Relaxed point defects in Ca3Al2Cu2S2O5 (I4/mmm)

Each is one defect in a periodic cell, named by the atoms that it adds and removes. Nearby atoms may have rearranged, and its site needn't be the most stable one. Unless it was free, the lattice is the bulk crystal's, which may come from another functional.

One O vacancy (Al18Ca27Cu18O44S18, charge +2), relaxed in r2SCAN:
125
Lattice="11.1223 0 0 0 11.1223 0 5.5612 5.5612 12.7978" pbc="T T T"
O 3.601 0.055 0.006
O 7.522 0.055 0.006
Ca 5.561 1.853 0.04
O 3.601 3.65 0.005
O 7.52 3.653 0.006
Ca 5.561 5.513 0.051
Ca 5.562 9.316 0.052
Al 11.122 3.936 1.705
Al 11.122 7.412 1.743
Al 11.12 10.893 1.706
Al 3.662 3.664 1.777
Al 7.462 3.664 1.777
Al 3.672 7.413 1.779
Al 7.451 7.413 1.778
Al 3.662 11.165 1.778
Al 7.462 11.164 1.778
O 5.561 3.711 1.955
O 3.645 5.508 2.046
O 7.479 5.507 2.048
O 5.561 7.414 2.04
O 3.644 9.321 2.048
O 7.477 9.319 2.046
O 5.561 11.118 1.957
O 3.716 1.853 2.144
O 7.406 1.853 2.143
O 1.693 3.52 2.124
O 9.43 3.518 2.124
O 11.121 5.628 2.077
O 1.854 7.413 2.082
O 9.268 7.414 2.082
O 11.123 9.199 2.07
O 1.691 11.31 2.123
O 9.427 11.306 2.127
Ca 5.562 1.854 3.541
Ca 5.562 5.539 3.502
Ca 5.561 9.29 3.502
Ca 1.848 5.572 3.555
Ca 9.275 5.572 3.557
Ca 1.847 9.255 3.554
Ca 9.274 9.255 3.555
Ca 1.931 1.854 3.714
Ca 9.189 1.854 3.716
S 3.719 3.72 4.927
S 7.403 3.72 4.93
S 11.122 3.682 4.939
S 3.71 7.413 4.897
S 7.411 7.414 4.898
S 11.123 7.412 4.937
S 3.719 11.113 4.927
S 7.401 11.112 4.93
S 11.123 11.146 4.937
Cu 5.559 3.71 6.424
Cu 9.28 3.721 6.423
Cu 12.97 3.719 6.423
Cu 3.708 5.569 6.405
Cu 7.413 5.57 6.408
Cu 11.125 5.567 6.422
Cu 5.559 7.411 6.38
Cu 9.263 7.411 6.404
Cu 12.983 7.411 6.407
Cu 3.707 9.259 6.398
Cu 7.413 9.258 6.402
Cu 11.124 9.26 6.417
Cu 5.558 11.126 6.426
Cu 9.278 11.109 6.421
Cu 12.969 11.11 6.422
Cu 3.711 12.979 6.422
Cu 7.411 12.979 6.424
Cu 11.122 12.973 6.483
S 5.561 5.561 7.895
S 9.272 5.559 7.911
S 12.973 5.558 7.913
S 5.561 9.267 7.89
S 9.272 9.267 7.908
S 12.973 9.268 7.909
S 5.561 12.979 7.923
S 9.256 12.976 7.923
S 12.988 12.975 7.923
Ca 7.412 7.415 9.218
Ca 14.832 7.415 9.218
Ca 7.419 11.113 9.232
Ca 14.826 11.113 9.233
Ca 7.419 14.838 9.236
Ca 14.825 14.838 9.236
Ca 11.121 7.414 9.281
Ca 11.121 11.101 9.279
Ca 11.122 14.85 9.281
O 7.407 5.557 10.73
O 14.836 5.557 10.727
O 5.56 7.415 10.704
O 9.247 7.414 10.722
O 12.996 7.415 10.723
O 7.408 9.273 10.726
O 14.836 9.274 10.727
O 11.122 12.976 10.701
O 11.122 5.57 10.821
O 11.122 9.258 10.819
O 5.561 11.118 10.761
O 9.26 11.113 10.783
O 12.983 11.113 10.781
O 7.427 12.975 10.762
O 14.817 12.975 10.762
O 5.561 14.832 10.769
O 9.259 14.838 10.783
O 12.984 14.837 10.784
Al 5.56 5.571 10.989
Al 9.265 5.575 11.02
Al 12.979 5.575 11.02
Al 5.561 9.259 10.986
Al 9.265 9.253 11.019
Al 12.979 9.254 11.019
Al 5.561 12.974 10.992
Al 9.305 12.976 11.001
Al 12.939 12.975 11.001
Ca 7.434 7.413 12.617
Ca 14.81 7.416 12.615
Ca 7.482 11.182 12.596
Ca 14.764 11.183 12.596
Ca 7.482 14.766 12.602
Ca 14.763 14.766 12.599
O 5.557 5.666 12.789
O 5.562 9.169 12.786
O 5.561 12.97 12.771
O 9.266 12.977 12.793
O 12.978 12.973 12.793

One O vacancy (Al18Ca27Cu18O44S18, charge +1, atomic moments summing to 0.4 μB), relaxed in r2SCAN:
125
Lattice="11.1223 0 0 0 11.1223 0 5.5612 5.5612 12.7978" pbc="T T T"
O 3.651 0.03 0.001
O 7.472 0.031 0.002
O 11.118 0.059 0.007
O 11.121 3.646 0.006
O 3.648 3.675 0.001
O 7.473 3.677 0.001
Ca 5.561 1.853 0.075
Ca 5.561 5.53 0.079
Ca 5.562 9.298 0.08
Al 3.674 3.684 1.778
Al 7.449 3.685 1.778
Al 11.122 3.835 1.76
Al 3.684 7.414 1.776
Al 7.438 7.413 1.777
Al 11.122 7.413 1.76
Al 11.121 10.992 1.762
Al 3.674 11.143 1.778
Al 7.448 11.144 1.779
O 5.561 3.713 1.988
O 3.682 5.536 2.043
O 7.44 5.536 2.045
O 5.56 7.413 2.038
O 3.682 9.292 2.045
O 7.439 9.291 2.043
O 5.561 11.115 1.989
O 3.722 1.853 2.098
O 7.401 1.854 2.097
O 1.788 3.618 2.089
O 9.333 3.618 2.089
O 11.121 5.594 2.072
O 1.853 7.414 2.072
O 9.269 7.413 2.072
O 11.121 9.233 2.07
O 1.788 11.209 2.087
O 9.332 11.209 2.091
Ca 5.562 1.854 3.531
Ca 5.561 5.549 3.515
Ca 1.852 5.568 3.536
Ca 9.269 5.568 3.538
Ca 1.852 9.258 3.537
Ca 5.561 9.278 3.516
Ca 9.269 9.258 3.537
Ca 1.864 1.853 3.603
Ca 9.256 1.854 3.605
S 3.714 3.712 4.913
S 7.408 3.711 4.916
S 11.123 3.707 4.922
S 3.711 7.413 4.904
S 7.41 7.413 4.905
S 11.123 7.412 4.929
S 3.713 11.12 4.912
S 7.407 11.119 4.915
S 11.123 11.125 4.918
Cu 5.558 3.707 6.414
Cu 9.277 3.715 6.411
Cu 12.972 3.714 6.411
Cu 3.709 5.561 6.404
Cu 7.412 5.562 6.406
Cu 11.126 5.564 6.42
Cu 5.558 7.41 6.395
Cu 9.265 7.411 6.405
Cu 12.981 7.411 6.409
Cu 3.708 9.269 6.397
Cu 7.413 9.267 6.399
Cu 11.124 9.266 6.411
Cu 5.559 11.128 6.412
Cu 9.277 11.117 6.405
Cu 12.97 11.118 6.407
Cu 3.707 12.977 6.407
Cu 7.415 12.977 6.41
Cu 11.126 12.977 6.427
S 5.561 5.56 7.901
S 9.266 5.56 7.907
S 12.979 5.56 7.909
S 5.561 9.268 7.895
S 9.267 9.268 7.903
S 12.978 9.268 7.904
S 5.561 12.977 7.915
S 9.263 12.975 7.905
S 12.984 12.975 7.906
Ca 7.414 7.415 9.243
Ca 14.83 7.415 9.244
Ca 11.122 7.415 9.283
Ca 7.419 11.117 9.252
Ca 11.122 11.111 9.281
Ca 14.826 11.117 9.253
Ca 7.419 14.834 9.254
Ca 11.122 14.839 9.282
Ca 14.826 14.833 9.255
O 7.409 5.56 10.747
O 14.835 5.559 10.744
O 5.561 7.415 10.73
O 9.25 7.414 10.73
O 12.994 7.415 10.731
O 7.409 9.27 10.744
O 14.835 9.272 10.744
O 11.122 12.975 10.708
O 11.122 5.566 10.778
O 11.122 9.263 10.778
O 5.562 11.119 10.768
O 9.256 11.117 10.765
O 12.987 11.117 10.763
O 7.421 12.975 10.761
O 14.824 12.975 10.762
O 5.561 14.832 10.77
O 9.256 14.834 10.764
O 12.987 14.833 10.766
Al 5.56 5.569 11.012
Al 9.273 5.568 11.018
Al 12.971 5.568 11.019
Al 5.561 9.26 11.011
Al 9.273 9.261 11.018
Al 12.971 9.261 11.018
Al 5.561 12.975 11.007
Al 9.295 12.976 11.01
Al 12.949 12.975 11.011
Ca 7.441 7.413 12.671
Ca 14.803 7.414 12.673
Ca 7.453 11.154 12.659
Ca 14.793 11.154 12.658
Ca 7.452 14.796 12.661
Ca 14.793 14.797 12.66
O 5.561 12.973 12.785
O 9.268 12.977 12.794
O 12.975 12.973 12.794

One S vacancy (Al18Ca27Cu18O45S17, charge +2), relaxed in r2SCAN:
125
Lattice="11.1223 0 0 0 11.1223 0 5.5612 5.5612 12.7978" pbc="T T T"
Ca 5.561 1.85 0.029
O 11.124 3.656 0.007
Ca 1.854 5.559 0.032
Ca 5.561 5.559 0.005
Ca 9.268 5.559 0.034
O 11.122 7.461 0.005
Ca 5.561 9.269 0.03
O 3.652 11.12 0.008
O 7.471 11.121 0.009
O 11.121 11.12 0.012
Al 3.712 3.71 1.754
Al 7.41 3.71 1.755
Al 11.122 3.687 1.78
Al 3.712 7.408 1.753
Al 7.41 7.408 1.754
Al 11.122 7.43 1.778
Al 3.688 11.119 1.781
Al 7.434 11.119 1.781
Al 11.122 11.119 1.775
O 3.717 1.855 2.034
O 7.405 1.855 2.034
O 1.857 3.713 2.035
O 5.56 3.704 2.032
O 9.265 3.714 2.034
O 3.71 5.559 2.031
O 7.413 5.559 2.032
O 1.857 7.402 2.036
O 5.561 7.412 2.033
O 9.265 7.402 2.036
O 3.718 9.263 2.037
O 7.405 9.262 2.036
O 5.56 11.121 2.049
O 11.121 5.559 2.054
O 11.122 1.838 2.16
O 11.121 9.279 2.159
O 1.838 11.121 2.162
O 9.283 11.121 2.163
Ca 1.908 1.906 3.489
Ca 5.561 1.865 3.503
Ca 9.215 1.906 3.488
Ca 1.867 5.557 3.5
Ca 5.561 5.557 3.502
Ca 9.254 5.557 3.502
Ca 1.906 9.215 3.486
Ca 9.213 9.212 3.487
Ca 5.562 9.255 3.502
S 11.123 3.63 4.911
S 3.714 3.713 4.89
S 7.408 3.713 4.891
S 3.713 7.406 4.891
S 7.41 7.407 4.892
S 11.121 7.489 4.912
S 3.634 11.122 4.911
S 7.492 11.121 4.914
Cu 11.125 5.559 6.35
Cu 5.56 3.731 6.398
Cu 9.22 3.771 6.395
Cu 13.028 3.771 6.393
Cu 3.733 5.558 6.398
Cu 7.388 5.556 6.396
Cu 9.219 7.345 6.4
Cu 13.027 7.347 6.4
Cu 5.558 7.387 6.396
Cu 3.772 9.219 6.395
Cu 7.349 9.218 6.398
Cu 5.563 11.124 6.35
Cu 3.774 13.026 6.395
Cu 7.35 13.025 6.398
Cu 11.124 9.096 6.527
Cu 9.099 11.123 6.525
Cu 13.15 11.125 6.523
Cu 11.126 13.148 6.523
S 9.276 9.275 7.839
S 12.971 9.275 7.841
S 9.277 12.968 7.838
S 12.972 12.969 7.841
S 5.562 5.56 7.896
S 9.281 5.557 7.899
S 12.964 5.558 7.9
S 5.56 9.277 7.899
S 5.562 12.964 7.899
Ca 7.402 7.403 9.269
Ca 11.123 7.394 9.308
Ca 14.842 7.403 9.269
Ca 7.396 11.123 9.305
Ca 11.121 11.122 9.272
Ca 14.849 11.122 9.307
Ca 7.402 14.836 9.267
Ca 11.122 14.846 9.307
Ca 14.843 14.838 9.267
O 7.41 5.558 10.746
O 14.835 5.559 10.747
O 5.561 7.408 10.747
O 9.257 7.411 10.733
O 12.987 7.411 10.733
O 7.414 9.259 10.734
O 11.122 9.266 10.714
O 14.831 9.258 10.734
O 9.267 11.121 10.716
O 12.976 11.12 10.715
O 7.413 12.984 10.735
O 11.122 12.976 10.715
O 14.831 12.984 10.734
O 9.257 14.83 10.732
O 12.987 14.83 10.732
O 11.122 5.559 10.794
O 5.562 11.119 10.792
O 5.561 14.832 10.751
Al 5.561 5.56 11.025
Al 9.264 5.56 11.03
Al 12.979 5.56 11.03
Al 5.561 9.263 11.028
Al 9.275 9.273 11.006
Al 12.969 9.272 11.006
Al 5.561 12.976 11.027
Al 9.275 12.969 11.005
Al 12.969 12.968 11.005
Ca 7.429 7.428 12.705
Ca 14.815 7.43 12.707
Ca 7.431 14.811 12.708
Ca 14.814 14.811 12.707
O 9.272 9.268 12.779
O 12.97 9.269 12.779
O 9.272 12.973 12.777
O 12.972 12.971 12.778

One S vacancy (Al18Ca27Cu18O45S17, charge -2), loosely relaxed in r2SCAN:
125
Lattice="11.1223 0 0 0 11.1223 0 5.5612 5.5612 12.7978" pbc="T T T"
O 7.484 0.038 0.019
O 11.111 0.009 0.009
O 3.641 0.167 0.031
Ca 1.83 1.88 0.007
O 3.723 3.537 0.015
O 11.083 3.639 0.017
O 7.436 3.685 0.002
O 7.583 7.398 0.016
O 10.955 7.481 0.033
Ca 9.24 9.291 0.008
Ca 5.584 1.843 0.08
Ca 9.25 1.871 0.089
Ca 9.278 5.536 0.078
Al 3.705 7.416 1.742
Al 3.709 3.684 1.781
Al 7.404 3.716 1.791
Al 11.126 3.705 1.802
Al 7.436 7.41 1.782
Al 11.098 7.435 1.801
Al 3.686 11.144 1.798
Al 7.417 11.115 1.804
Al 11.123 11.119 1.783
O 7.411 1.854 2.049
O 1.857 3.697 2.014
O 5.556 3.697 2.032
O 9.265 3.71 2.049
O 3.702 5.552 2.004
O 7.423 5.563 2.035
O 11.112 5.569 2.006
O 1.841 7.424 2.013
O 5.568 7.419 2.007
O 3.697 9.28 2.013
O 7.424 9.262 2.018
O 5.552 11.13 2.003
O 11.115 1.842 2.102
O 11.111 9.287 2.125
O 1.833 11.133 2.124
O 9.28 11.127 2.106
O 3.71 1.853 2.168
O 9.267 7.41 2.167
Ca 1.862 5.572 3.487
Ca 5.552 5.565 3.493
Ca 1.853 9.267 3.54
Ca 5.548 9.261 3.488
Ca 1.859 1.867 3.556
Ca 5.565 1.852 3.556
Ca 9.247 1.872 3.588
Ca 9.269 5.555 3.557
Ca 9.256 9.259 3.556
S 7.352 3.765 4.8
S 11.214 3.778 4.779
S 7.341 11.026 4.78
S 3.71 3.713 4.915
S 3.706 7.416 4.884
S 7.406 7.409 4.913
S 11.13 7.433 4.924
S 3.681 11.111 4.925
Cu 10.981 12.867 6.039
Cu 9.398 11.225 6.061
Cu 11.084 9.474 6.185
Cu 12.74 11.18 6.18
Cu 7.645 12.912 6.246
Cu 9.316 3.519 6.257
Cu 5.613 3.646 6.387
Cu 12.913 3.631 6.399
Cu 3.7 5.54 6.386
Cu 7.459 5.512 6.38
Cu 11.107 5.514 6.373
Cu 5.575 7.421 6.386
Cu 9.3 7.423 6.436
Cu 12.955 7.437 6.405
Cu 3.687 9.297 6.409
Cu 7.477 9.319 6.396
Cu 5.61 11.145 6.377
Cu 3.692 12.941 6.434
S 9.278 5.481 7.843
S 5.638 12.962 7.849
S 5.568 5.553 7.866
S 12.973 5.551 7.88
S 5.571 9.269 7.88
S 9.279 9.306 7.852
S 12.971 9.271 7.869
S 12.936 12.961 7.862
S 9.279 12.981 8.599
Ca 7.413 7.414 9.242
Ca 11.132 7.416 9.249
Ca 11.124 11.117 9.238
Ca 14.83 14.829 9.242
Ca 14.828 7.417 9.259
Ca 7.425 11.122 9.317
Ca 14.829 11.112 9.251
Ca 7.42 14.817 9.3
Ca 11.124 14.818 9.313
O 9.267 7.41 10.638
O 14.832 12.977 10.647
O 7.405 5.572 10.741
O 14.834 5.561 10.72
O 5.559 7.409 10.722
O 12.984 7.413 10.724
O 11.133 9.26 10.743
O 14.831 9.26 10.724
O 12.982 11.111 10.745
O 5.549 14.838 10.744
O 11.132 5.57 10.799
O 7.405 9.248 10.779
O 5.551 11.112 10.801
O 12.993 14.84 10.782
O 9.268 11.058 10.933
O 7.351 12.976 10.95
O 11.182 12.978 10.934
O 9.269 14.892 10.946
Al 5.551 5.57 11.02
Al 12.994 5.579 11.038
Al 9.279 9.219 11.041
Al 5.544 9.25 11.035
Al 12.987 9.256 11.018
Al 9.269 12.971 10.959
Al 13.021 12.965 11.042
Al 9.262 5.607 11.057
Al 5.515 12.981 11.058
Ca 7.455 11.147 12.731
Ca 11.101 11.144 12.693
Ca 7.458 14.787 12.714
Ca 11.094 14.787 12.734
O 9.268 12.973 12.782

One S vacancy (Al18Ca27Cu18O45S17, charge +1, atomic moments summing to 0.6 μB), loosely relaxed in r2SCAN:
125
Lattice="11.1223 0 0 0 11.1223 0 5.5612 5.5612 12.7978" pbc="T T T"
Ca 5.561 1.847 0.02
O 11.123 3.667 0.008
Ca 1.853 5.56 0.024
Ca 5.561 5.558 0.009
Ca 9.27 5.558 0.021
O 11.121 7.451 0.009
Ca 5.562 9.272 0.019
O 3.666 11.121 0.01
O 7.458 11.121 0.01
O 11.121 11.12 0.004
Al 3.708 3.706 1.768
Al 7.414 3.706 1.768
Al 11.123 3.689 1.785
Al 3.708 7.411 1.767
Al 7.413 7.411 1.768
Al 11.122 7.428 1.786
Al 3.691 11.12 1.787
Al 7.431 11.119 1.787
Al 11.122 11.121 1.77
O 5.561 3.7 2.043
O 3.706 5.559 2.043
O 7.418 5.559 2.043
O 5.561 7.417 2.043
O 11.122 1.839 2.143
O 3.714 1.853 2.05
O 7.409 1.853 2.051
O 1.855 3.71 2.051
O 9.267 3.711 2.051
O 11.12 5.558 2.06
O 1.855 7.408 2.052
O 9.267 7.407 2.051
O 3.714 9.265 2.052
O 7.41 9.265 2.052
O 11.121 9.28 2.141
O 1.84 11.12 2.142
O 5.561 11.12 2.06
O 9.283 11.12 2.143
Ca 1.89 1.885 3.526
Ca 5.562 1.858 3.53
Ca 9.233 1.887 3.526
Ca 1.861 5.559 3.525
Ca 5.562 5.558 3.522
Ca 9.259 5.56 3.529
Ca 1.889 9.233 3.526
Ca 9.232 9.23 3.528
Ca 5.563 9.261 3.53
S 11.121 3.646 4.938
S 3.707 3.705 4.907
S 7.414 3.705 4.907
S 3.708 7.413 4.908
S 7.412 7.412 4.909
S 11.123 7.476 4.939
S 3.648 11.12 4.942
S 7.478 11.122 4.94
Cu 11.126 9.366 6.343
Cu 9.365 11.125 6.344
Cu 12.881 11.123 6.343
Cu 11.124 12.88 6.342
Cu 5.558 3.709 6.398
Cu 9.265 3.717 6.415
Cu 12.98 3.716 6.418
Cu 3.711 5.556 6.4
Cu 7.409 5.556 6.404
Cu 11.126 5.563 6.358
Cu 5.558 7.408 6.404
Cu 9.263 7.403 6.415
Cu 12.984 7.405 6.419
Cu 3.719 9.263 6.416
Cu 7.403 9.262 6.415
Cu 5.567 11.125 6.356
Cu 3.717 12.979 6.419
Cu 7.405 12.983 6.419
S 9.28 9.28 7.846
S 5.562 5.558 7.893
S 9.28 5.559 7.888
S 12.964 5.56 7.889
S 5.561 9.28 7.886
S 12.966 9.28 7.851
S 5.562 12.961 7.887
S 9.28 12.964 7.85
S 12.964 12.962 7.851
Ca 11.119 11.119 9.245
Ca 7.411 7.413 9.256
Ca 11.12 7.418 9.274
Ca 14.834 7.412 9.258
Ca 7.418 11.12 9.27
Ca 14.829 11.12 9.273
Ca 7.411 14.829 9.257
Ca 11.121 14.824 9.273
Ca 14.834 14.829 9.259
O 7.412 5.56 10.741
O 14.832 5.56 10.742
O 5.562 7.41 10.741
O 9.26 7.412 10.737
O 12.982 7.411 10.736
O 7.414 9.262 10.738
O 11.122 9.27 10.727
O 14.83 9.261 10.737
O 9.27 11.12 10.729
O 12.972 11.12 10.726
O 7.413 12.979 10.738
O 11.122 12.97 10.727
O 14.831 12.979 10.735
O 5.562 14.83 10.744
O 9.261 14.829 10.736
O 12.982 14.829 10.735
O 11.122 5.559 10.767
O 5.563 11.12 10.768
Al 5.561 5.56 11.018
Al 9.27 5.559 11.028
Al 12.974 5.559 11.027
Al 5.561 9.267 11.025
Al 9.274 9.272 11.01
Al 12.971 9.271 11.011
Al 5.56 12.972 11.025
Al 9.274 12.969 11.01
Al 12.971 12.969 11.011
Ca 7.425 7.423 12.73
Ca 14.819 7.427 12.729
Ca 7.427 14.815 12.728
Ca 14.816 14.813 12.727
O 9.269 9.265 12.788
O 12.973 9.266 12.789
O 9.269 12.975 12.787
O 12.975 12.974 12.789

One S vacancy (Al18Ca27Cu18O45S17, charge -1, atomic moments summing to 0.6 μB), relaxed in r2SCAN:
125
Lattice="11.1223 0 0 0 11.1223 0 5.5612 5.5612 12.7978" pbc="T T T"
O 11.112 0.01 0.005
O 3.668 0.069 0.019
Ca 5.569 1.851 0.045
Ca 9.248 1.872 0.021
O 3.723 3.675 0.002
O 11.121 3.659 0.015
Ca 9.27 5.551 0.043
O 7.445 7.399 0.003
O 11.051 7.452 0.019
O 7.463 11.121 0.015
Al 3.715 3.709 1.781
Al 7.403 3.717 1.774
Al 11.127 3.699 1.795
Al 3.716 7.405 1.758
Al 7.411 7.405 1.782
Al 11.114 7.423 1.793
Al 3.698 11.129 1.793
Al 7.423 11.115 1.796
Al 11.123 11.12 1.774
O 7.415 1.856 2.032
O 1.859 3.701 2.043
O 9.264 3.707 2.031
O 11.118 5.56 2.034
O 1.854 7.414 2.018
O 3.706 9.267 2.018
O 7.42 9.261 2.046
O 5.561 11.123 2.033
O 11.122 1.841 2.11
O 3.713 1.858 2.082
O 5.562 3.698 2.067
O 3.705 5.558 2.052
O 7.423 5.558 2.066
O 5.563 7.417 2.053
O 9.263 7.408 2.083
O 11.119 9.278 2.108
O 1.842 11.124 2.108
O 9.28 11.121 2.113
Ca 1.87 1.858 3.541
Ca 5.568 1.851 3.543
Ca 1.859 5.565 3.518
Ca 5.561 5.56 3.524
Ca 9.269 5.553 3.545
Ca 1.862 9.258 3.541
Ca 5.554 9.262 3.52
Ca 9.264 9.251 3.542
Ca 9.257 1.864 3.56
S 3.718 3.711 4.918
S 7.424 3.697 4.926
S 11.155 3.723 4.876
S 3.705 7.414 4.912
S 7.407 7.403 4.919
S 11.119 7.41 4.905
S 3.709 11.122 4.905
S 7.398 11.088 4.877
Cu 9.431 11.163 6.076
Cu 11.074 12.817 6.074
Cu 11.14 9.425 6.171
Cu 12.81 11.104 6.165
Cu 9.333 3.581 6.432
Cu 5.587 3.663 6.41
Cu 12.95 3.653 6.41
Cu 7.454 5.537 6.411
Cu 11.121 5.537 6.394
Cu 3.699 5.55 6.406
Cu 5.56 7.421 6.411
Cu 9.304 7.449 6.423
Cu 12.941 7.46 6.418
Cu 3.659 9.304 6.423
Cu 7.463 9.293 6.409
Cu 5.584 11.129 6.392
Cu 3.668 12.933 6.425
Cu 7.546 12.909 6.434
S 5.564 5.555 7.889
S 9.281 5.551 7.894
S 12.972 5.556 7.893
S 5.564 9.272 7.893
S 9.287 9.302 7.862
S 12.984 9.258 7.936
S 5.569 12.962 7.895
S 12.94 12.954 7.865
S 9.217 13.025 8.139
Ca 11.115 11.126 9.181
Ca 7.416 7.421 9.253
Ca 11.127 7.424 9.264
Ca 14.82 7.421 9.268
Ca 7.416 11.122 9.281
Ca 14.819 11.115 9.266
Ca 7.408 14.835 9.29
Ca 11.121 14.828 9.282
Ca 14.823 14.827 9.253
O 14.828 5.562 10.733
O 5.559 7.415 10.733
O 9.264 7.419 10.718
O 11.12 9.277 10.735
O 12.965 11.124 10.737
O 14.824 12.98 10.719
O 7.409 5.57 10.752
O 11.123 5.564 10.785
O 12.975 7.414 10.768
O 7.412 9.263 10.765
O 14.83 9.266 10.767
O 5.558 11.12 10.784
O 9.267 11.111 10.775
O 7.391 12.981 10.837
O 11.133 12.976 10.774
O 5.551 14.834 10.753
O 12.98 14.831 10.766
O 9.262 14.853 10.837
Al 5.553 5.568 11.019
Al 9.265 5.583 11.039
Al 12.98 5.567 11.033
Al 5.554 9.263 11.033
Al 9.274 9.261 11.016
Al 12.972 9.271 11.005
Al 5.538 12.978 11.04
Al 9.267 12.977 10.984
Al 12.982 12.969 11.017
Ca 11.113 11.129 12.684
Ca 7.44 14.803 12.744
Ca 7.419 7.433 12.775
O 12.96 9.282 12.792
Ca 7.426 11.137 12.766
O 9.292 12.952 12.783
Ca 11.107 14.817 12.766
Ca 14.811 14.825 12.774

One Ca vacancy (Al18Ca26Cu18O45S18, charge -2), relaxed in r2SCAN:
125
Lattice="11.1223 0 0 0 11.1223 0 5.5612 5.5612 12.7978" pbc="T T T"
Ca 5.479 1.854 0.004
Ca 9.349 1.855 0
O 3.832 3.829 0.001
Ca 1.853 5.482 0.005
Ca 5.549 9.282 0
O 7.417 11.114 0
Al 11.145 3.685 1.748
Al 3.682 11.144 1.749
Al 11.146 11.146 1.749
Al 3.684 3.684 1.751
Al 7.414 3.705 1.774
Al 3.703 7.416 1.775
Al 7.415 7.415 1.77
Al 11.125 7.413 1.774
Al 7.415 11.125 1.776
O 3.757 1.852 2.081
O 7.413 1.854 2.05
O 11.073 1.855 2.082
O 5.567 3.709 2.08
O 9.261 3.71 2.077
O 1.854 3.756 2.082
O 3.711 5.568 2.076
O 7.412 5.564 2.055
O 11.12 5.567 2.081
O 1.853 7.413 2.052
O 5.563 7.415 2.054
O 9.266 7.416 2.056
O 3.712 9.262 2.081
O 7.415 9.266 2.056
O 11.117 9.261 2.074
O 1.852 11.074 2.083
O 5.567 11.119 2.075
O 9.262 11.118 2.077
Ca 1.855 1.853 3.416
Ca 5.567 1.853 3.524
Ca 9.261 1.852 3.521
Ca 1.856 5.567 3.523
Ca 5.555 5.556 3.512
Ca 9.272 5.556 3.51
Ca 1.852 9.262 3.52
Ca 5.557 9.274 3.513
Ca 9.273 9.275 3.512
S 3.704 3.705 4.912
S 7.413 3.709 4.911
S 11.125 3.705 4.908
S 3.708 7.414 4.911
S 7.413 7.414 4.898
S 11.121 7.414 4.909
S 3.704 11.126 4.908
S 7.413 11.122 4.91
S 11.125 11.126 4.905
Cu 5.556 3.709 6.401
Cu 9.272 3.708 6.394
Cu 12.975 3.703 6.394
Cu 3.71 5.556 6.403
Cu 7.411 5.565 6.408
Cu 11.123 5.556 6.397
Cu 5.564 7.412 6.408
Cu 9.265 7.412 6.401
Cu 12.975 7.411 6.401
Cu 3.708 9.273 6.393
Cu 7.413 9.266 6.4
Cu 11.123 9.273 6.389
Cu 5.556 11.122 6.398
Cu 9.273 11.123 6.389
Cu 12.974 11.131 6.389
Cu 3.703 12.975 6.393
Cu 7.411 12.975 6.401
Cu 11.131 12.975 6.389
S 5.563 5.562 7.889
S 9.267 5.563 7.884
S 12.975 5.559 7.888
S 5.562 9.267 7.883
S 9.267 9.268 7.881
S 12.976 9.271 7.883
S 5.559 12.976 7.888
S 9.271 12.975 7.883
S 12.976 12.975 7.9
Ca 11.126 7.416 9.275
Ca 14.825 7.417 9.274
Ca 7.414 11.127 9.274
Ca 11.117 11.118 9.282
Ca 14.834 11.116 9.281
Ca 7.414 14.824 9.273
Ca 11.116 14.834 9.283
Ca 14.836 14.834 9.286
Ca 7.414 7.415 9.376
O 7.414 5.513 10.712
O 11.128 5.556 10.718
O 14.823 5.558 10.717
O 5.513 7.416 10.711
O 9.315 7.415 10.712
O 12.975 7.414 10.741
O 7.416 9.317 10.711
O 11.128 9.275 10.714
O 14.821 9.274 10.719
O 5.555 11.128 10.715
O 9.273 11.129 10.718
O 12.976 11.125 10.743
O 7.414 12.976 10.741
O 11.124 12.976 10.742
O 14.827 12.974 10.74
O 5.557 14.823 10.722
O 9.271 14.823 10.715
O 12.976 14.828 10.738
Al 5.584 5.587 11.044
Al 9.245 5.586 11.045
Al 12.974 5.566 11.021
Al 5.586 9.245 11.044
Al 9.245 9.245 11.048
Al 12.973 9.263 11.02
Al 5.565 12.974 11.018
Al 9.263 12.977 11.02
Al 12.975 12.977 11.022
O 12.973 9.276 12.796
O 16.563 9.392 12.795
Ca 11.109 11.11 12.79
Ca 14.842 11.109 12.793
O 9.275 12.978 12.796
O 12.977 12.977 12.795
O 16.675 12.972 12.795
Ca 14.841 14.843 12.794
Ca 7.414 14.91 12.792
O 9.388 16.559 12.796
O 16.56 16.564 12.796
